Relaxed surfaces of NaAlTe2 (I-42d)

Miller indices refer to the conventional cell with roughly a = 7.1 Å, c = 10.7 Å. A slab's termination, or an adsorbate's site, needn't be the most stable one. Unless it was free, the lattice is the bulk crystal's, which may come from another functional.

A (101) slab (6 Al, 6 Na and 12 Te atoms), relaxed in r2SCAN with the first 11 atoms held:
24
Lattice="7.1367 0 0 -3.5684 6.4066 0 0 0 31.5296" pbc="T T F"
Al 0 0.222 11.855
Te 1.784 4.752 12.265
Na 3.568 2.432 13.337
Te 1.385 0.333 14.078
Na 0 4.641 14.819
Te 5.353 2.321 15.891
Al 0 0.444 16.301
Te 2.183 4.752 17.042
Al 3.568 2.654 17.783
Te 1.784 0.777 18.192
Na 0 4.863 19.264
Te 1.106 4.315 7.916
Na 6.355 0.498 8.3
Na 3.069 2.896 9.658
Te -1.767 6.369 9.988
Al 0.063 4.464 10.22
Te 5.775 2.339 11.049
Te 4.925 2.767 20.015
Na -0.022 0.754 20.816
Te 1.88 4.723 21.889
Al 3.576 2.69 22.278
Al -0.397 4.822 23.039
Te 2.055 0.705 23.076
Te 5.458 2.898 24.068

A (110) slab (6 Al, 6 Na and 12 Te atoms), relaxed in r2SCAN:
24
Lattice="7.3333 0 0 -0.388 7.3231 0 0 0 27.9999" pbc="T T F"
Te 4.335 6.785 7.102
Na 4.714 3.677 7.453
Te 0.45 2.586 7.941
Al 6.746 0.238 8.284
Na 3.271 7.114 10.019
Te 0.298 6.208 10.066
Al 7.091 3.624 10.251
Te 4.599 2.839 10.519
Te 0.937 2.911 12.467
Na 7.211 0.043 12.827
Al 3.445 3.588 12.76
Te 3.99 6.141 12.98
Te 4.184 2.48 15.02
Na 7.017 3.704 15.173
Al 3.251 7.25 15.24
Te 0.743 6.572 15.533
Te 4.405 6.5 17.481
Al 6.897 7.286 17.748
Te 0.492 2.546 17.934
Na 3.465 3.453 17.981
Al 6.552 3.899 19.716
Te 0.256 6.247 20.059
Na 4.908 0.016 20.547
Te 4.529 3.123 20.898

A (101) slab (12 Al, 12 Na and 24 Te atoms), relaxed in r2SCAN with the first 22 atoms held:
48
Lattice="7.3333 0 0 -0.388 12.4697 0 0 0 32.6017" pbc="T T F"
Na 3.861 1.934 12.596
Na 0 8.169 12.596
Te 3.09 4.862 13.337
Te 6.562 11.097 13.337
Na 0.194 3.976 14.078
Na 3.667 10.211 14.078
Te 2.895 0.43 15.15
Te 6.368 6.664 15.15
Al 3.861 6.019 15.56
Al 0 12.254 15.56
Te 6.562 2.015 16.301
Te 2.701 8.25 16.301
Al 4.055 1.826 17.042
Al 0.194 8.061 17.042
Te 3.283 4.298 17.451
Te 6.756 10.533 17.451
Na 0.388 3.868 18.524
Na 3.861 10.103 18.524
Te 3.477 0.562 19.264
Te 6.95 6.797 19.264
Na 4.055 5.911 20.005
Na 0.194 12.146 20.005
Te 2.894 9.506 7.212
Na 3.848 -0.001 7.486
Na 0.307 8.562 8.382
Te 2.655 4.588 9.204
Te 5.987 11.074 9.167
Al 3.503 10.181 9.576
Al 0.409 4.317 10.329
Te 6.233 6.379 10.317
Te 2.823 0.018 10.47
Al 3.698 6.084 11.088
Al -0.08 12.289 11.083
Te 6.732 2.313 11.496
Te 2.929 8.528 11.537
Te 6.667 2.31 21.097
Te 2.887 8.608 21.156
Al 4.103 1.676 21.54
Al 0.339 8.043 21.488
Te 3.074 4.029 22.212
Te 6.52 10.262 22.216
Al 0.535 4.208 22.258
Al 4.03 10.051 23.151
Te 6.984 6.296 23.392
Te 3.619 0.082 23.474
Na 2.976 6.68 23.914
Na 0.988 10.526 24.778
Te 3.623 9.103 25.462

A (211) slab (8 Al, 8 Na and 16 Te atoms), relaxed in r2SCAN with the first 13 atoms held:
32
Lattice="7.3333 0 0 -3.0847 12.0883 0 0 0 26.8371" pbc="T T F"
Na 0.388 6.654 11.231
Te -2.314 11.935 11.191
Te 4.826 7.79 11.443
Al 0.194 2.274 11.996
Te 5.02 3.037 12.036
Al 4.249 9.982 12.76
Te 1.741 10.51 13.313
Na 4.055 5.601 13.524
Te 1.159 6.501 14.248
Na 3.861 1.221 14.288
Te 0.965 2.356 14.5
Al 0.582 8.928 15.053
Te -1.926 9.692 15.093
Na 0.267 5.632 7.814
Te 4.259 1.121 8.103
Te 4.473 5.25 8.053
Na -0.03 1.198 8.514
Te 1.336 8.338 8.741
Al 3.465 7.219 9.351
Al 3.915 3.119 9.607
Te 1.356 3.77 10.167
Na 0.808 11.124 10.323
Al 0.329 4.562 15.792
Te 5.146 5.225 16.425
Na 0.412 1.038 17.345
Te 4.603 1.009 17.321
Al 3.63 3.379 17.328
Te 1.295 8.894 17.58
Na 4.509 8.677 17.887
Te 1.35 4.081 18.18
Al 0.084 11.059 18.21
Te -1.955 11.182 19.554
